Relaxed structures: F-43m BeS(110) on C2/c BiVO4(110)

4 cells of BeS(110) on 2 of BiVO4(110), with [1-10] along [1-10]; the film is strained by +0.6% and −4.0% in the plane and +1.3% along its normal. The learned potential PET-MAD placed the film on the substrate, for up to three pairs of terminations. DFT then relaxed up to 6 Å on each side of the interface, with the rest of the substrate held and the rest of the film rigid, and the same atoms of each slab alone.

The interface (44 Be, 16 Bi, 64 O, 44 S and 16 V atoms), relaxed in r2SCAN+rVV10:
184
Lattice="-2.5544 6.323 0 -7.6664 -6.323 0 0 0 50.4" pbc="T T F"
O -4.667 -2.325 6.626
O -2.111 3.998 6.626
Bi -6.342 -4.201 6.859
Bi -3.786 2.122 6.859
O -8.31 -0.037 7.039
O -3.2 -0.037 7.039
O -5.653 1.022 7.502
O -0.542 1.022 7.502
V -8.828 -1.511 7.702
V -3.718 -1.511 7.702
O -7.395 -2.547 7.997
O -4.839 3.776 7.997
O -5.26 -4.105 8.711
O -2.704 2.218 8.711
V -6.404 1.169 9.002
V -1.294 1.169 9.002
O -9.644 -1.286 9.24
O -4.534 -1.286 9.24
O -7.072 -0.229 9.768
O -1.962 -0.229 9.768
O -7.771 -4.564 10.036
O -5.215 1.76 10.036
Bi -6.339 -2.432 10.097
Bi -3.783 3.891 10.097
Bi -8.916 0.146 11.347
Bi -3.806 0.146 11.347
O -5.08 -4.097 11.461
O -2.524 2.226 11.461
O -8.228 -2.155 11.69
O -3.117 -2.155 11.69
O -5.672 -1.178 12.122
O -3.116 5.145 12.122
V -6.385 2.811 12.479
V -1.274 2.811 12.479
O -7.664 -4.643 12.77
O -5.108 1.68 12.77
O -7.663 0.281 13.366
O -2.552 0.281 13.366
V -6.386 -0.85 13.657
V -1.275 -0.85 13.657
O -4.543 -3.183 14.014
O -1.988 3.14 14.014
O -7.099 -2.207 14.446
O -4.543 4.116 14.446
O -5.109 -0.305 14.689
O -2.553 6.018 14.689
Bi -6.386 -4.543 14.821
Bi -3.83 1.78 14.821
Bi -8.941 -1.89 15.995
Bi -3.831 -1.89 15.995
O -7.663 0.195 16.126
O -2.553 0.195 16.126
O -8.229 -4.226 16.37
O -5.673 2.097 16.37
O -5.674 -3.249 16.802
O -3.118 3.074 16.802
V -6.386 0.74 17.159
V -1.276 0.74 17.159
O -5.109 -0.391 17.45
O -2.553 5.932 17.45
O -7.664 -1.79 18.046
O -2.554 -1.79 18.046
V -6.387 -2.921 18.337
V -3.831 3.402 18.337
O -7.099 1.069 18.694
O -1.989 1.069 18.694
O -7.066 -4.279 19.126
O -4.518 2.039 19.101
O -5.115 -2.35 19.345
O -2.55 3.948 19.357
Bi -8.978 -0.332 19.494
Bi -3.871 -0.32 19.48
Bi -6.427 2.3 20.685
Bi -1.299 2.292 20.674
O -7.72 -1.883 20.84
O -2.544 -1.853 20.827
O -5.681 0.029 20.972
O -0.6 0.029 21.002
O -8.122 1.009 21.597
O -3.091 1.228 21.638
V -6.407 -1.329 21.794
V -3.864 5.019 21.869
O -5.131 -2.486 22.021
O -2.642 3.816 22.131
O -7.686 -4.017 22.81
O -5.353 2.56 22.823
V -6.383 -5.135 23.117
V -3.924 1.584 23.113
O -7.013 -1.155 23.364
O -2.101 -1.059 23.381
O -9.661 -0.259 23.529
O -4.54 0.134 23.554
Bi -8.88 -2.362 23.993
Bi -3.929 -2.094 23.961
O -7.873 1.619 24.447
O -3.057 2.308 24.517
Be -8.177 1.171 25.941
Be -3.525 2.223 26.034
S -7.421 -4.103 26.248
S -8.499 -0.927 26.332
S -5.191 3.572 26.315
S -4.078 0.276 26.365
Be -7.043 -2.237 26.802
Be -2.477 -0.806 26.771
S -6.953 1.313 27.925
S -2.47 2.865 27.945
Be -8.375 -4.539 28.043
Be -3.846 -3.069 28.047
Be -9.621 -1.455 28.038
S -5.603 -1.866 28.129
S -1.107 -0.252 28.104
Be -5.186 0.161 28.071
Be -8.015 0.946 29.727
Be -3.539 2.527 29.744
S -7.235 -4.233 29.785
Be -6.759 -2.241 29.833
S -8.503 -1.071 29.781
Be -2.288 -0.634 29.814
S -4.044 0.53 29.798
S -5.307 3.678 29.781
Be -8.346 -4.591 31.518
Be -3.874 -3.01 31.518
S -5.633 -1.853 31.518
Be -9.623 -1.429 31.518
S -1.161 -0.273 31.518
Be -5.151 0.152 31.518
S -6.91 1.308 31.518
S -2.439 2.889 31.518
S -7.231 -4.224 33.26
Be -6.749 -2.22 33.26
S -8.508 -1.063 33.26
Be -2.277 -0.639 33.26
S -4.036 0.518 33.26
Be -8.026 0.942 33.26
Be -3.554 2.523 33.26
S -5.313 3.679 33.26
Be -8.346 -4.591 35.002
Be -3.874 -3.01 35.002
S -5.633 -1.853 35.002
Be -9.623 -1.429 35.002
S -1.161 -0.273 35.002
Be -5.151 0.152 35.002
S -6.91 1.308 35.002
S -2.439 2.889 35.002
S -7.231 -4.224 36.744
Be -6.749 -2.22 36.744
S -8.508 -1.063 36.744
Be -2.277 -0.639 36.744
S -4.036 0.518 36.744
Be -8.026 0.942 36.744
Be -3.554 2.523 36.744
S -5.313 3.679 36.744
Be -8.346 -4.591 38.485
Be -3.874 -3.01 38.485
S -5.633 -1.853 38.485
Be -9.623 -1.429 38.485
S -1.161 -0.273 38.485
Be -5.151 0.152 38.485
S -6.91 1.308 38.485
S -2.439 2.889 38.485
S -7.238 -4.227 40.232
Be -6.755 -2.221 40.196
S -8.515 -1.065 40.232
Be -2.283 -0.64 40.196
S -4.044 0.515 40.232
Be -8.032 0.941 40.196
Be -3.56 2.521 40.196
S -5.321 3.677 40.232
S -5.635 -1.853 41.94
S -1.163 -0.273 41.94
S -6.912 1.308 41.94
S -2.44 2.889 41.94
Be -8.343 -4.593 42.008
Be -3.871 -3.012 42.008
Be -9.62 -1.431 42.008
Be -5.149 0.149 42.008
Be -7.071 -2.332 43.298
Be -2.599 -0.751 43.298
Be -8.348 0.83 43.298
Be -3.877 2.411 43.298
S -7.3 -4.252 43.797
S -8.577 -1.091 43.797
S -4.105 0.49 43.797
S -5.382 3.652 43.797

The strained slab of F-43m BeS(110) alone (44 Be and 44 S atoms), relaxed in r2SCAN+rVV10:
88
Lattice="-2.5544 6.323 0 -7.6664 -6.323 0 0 0 30.72" pbc="T T F"
S -7.278 -4.261 6.556
S -8.555 -1.099 6.556
S -4.083 0.482 6.556
S -5.36 3.643 6.556
Be -7.037 -2.335 7.035
Be -2.566 -0.754 7.036
Be -8.314 0.827 7.036
Be -3.842 2.407 7.036
Be -8.327 -4.601 8.339
Be -3.855 -3.02 8.34
Be -9.604 -1.439 8.339
Be -5.132 0.142 8.34
S -5.621 -1.862 8.415
S -1.149 -0.281 8.415
S -6.898 1.3 8.415
S -2.426 2.881 8.415
S -7.229 -4.233 10.131
S -8.506 -1.072 10.131
S -4.034 0.509 10.131
S -5.311 3.671 10.131
Be -6.742 -2.228 10.159
Be -2.27 -0.647 10.159
Be -8.019 0.934 10.159
Be -3.547 2.515 10.159
Be -8.334 -4.596 11.877
Be -3.862 -3.016 11.877
S -5.621 -1.859 11.877
Be -9.611 -1.435 11.877
S -1.149 -0.278 11.877
Be -5.139 0.146 11.877
S -6.898 1.302 11.877
S -2.427 2.883 11.877
S -7.218 -4.23 13.618
Be -6.737 -2.225 13.618
S -8.496 -1.069 13.618
Be -2.265 -0.644 13.618
S -4.024 0.512 13.618
Be -8.014 0.936 13.618
Be -3.542 2.517 13.618
S -5.301 3.674 13.618
Be -8.334 -4.596 15.36
Be -3.862 -3.016 15.36
S -5.621 -1.859 15.36
Be -9.611 -1.435 15.36
S -1.149 -0.278 15.36
Be -5.139 0.146 15.36
S -6.898 1.302 15.36
S -2.427 2.883 15.36
S -7.218 -4.23 17.102
Be -6.737 -2.225 17.102
S -8.496 -1.069 17.102
Be -2.265 -0.644 17.102
S -4.024 0.512 17.102
Be -8.014 0.936 17.102
Be -3.542 2.517 17.102
S -5.301 3.674 17.102
Be -8.334 -4.596 18.844
Be -3.862 -3.016 18.844
S -5.621 -1.859 18.844
Be -9.611 -1.435 18.844
S -1.149 -0.278 18.844
Be -5.139 0.146 18.844
S -6.898 1.302 18.844
S -2.427 2.883 18.844
S -7.226 -4.233 20.59
Be -6.743 -2.227 20.554
S -8.504 -1.071 20.59
Be -2.271 -0.646 20.554
S -4.032 0.51 20.59
Be -8.02 0.935 20.554
Be -3.548 2.516 20.554
S -5.309 3.671 20.59
S -5.622 -1.859 22.298
S -1.151 -0.279 22.298
S -6.9 1.302 22.298
S -2.428 2.883 22.298
Be -8.331 -4.599 22.366
Be -3.859 -3.018 22.366
Be -9.608 -1.437 22.366
Be -5.137 0.144 22.366
Be -7.059 -2.337 23.657
Be -2.587 -0.756 23.657
Be -8.336 0.824 23.657
Be -3.865 2.405 23.657
S -7.288 -4.258 24.155
S -8.565 -1.096 24.155
S -4.093 0.484 24.155
S -5.37 3.646 24.155
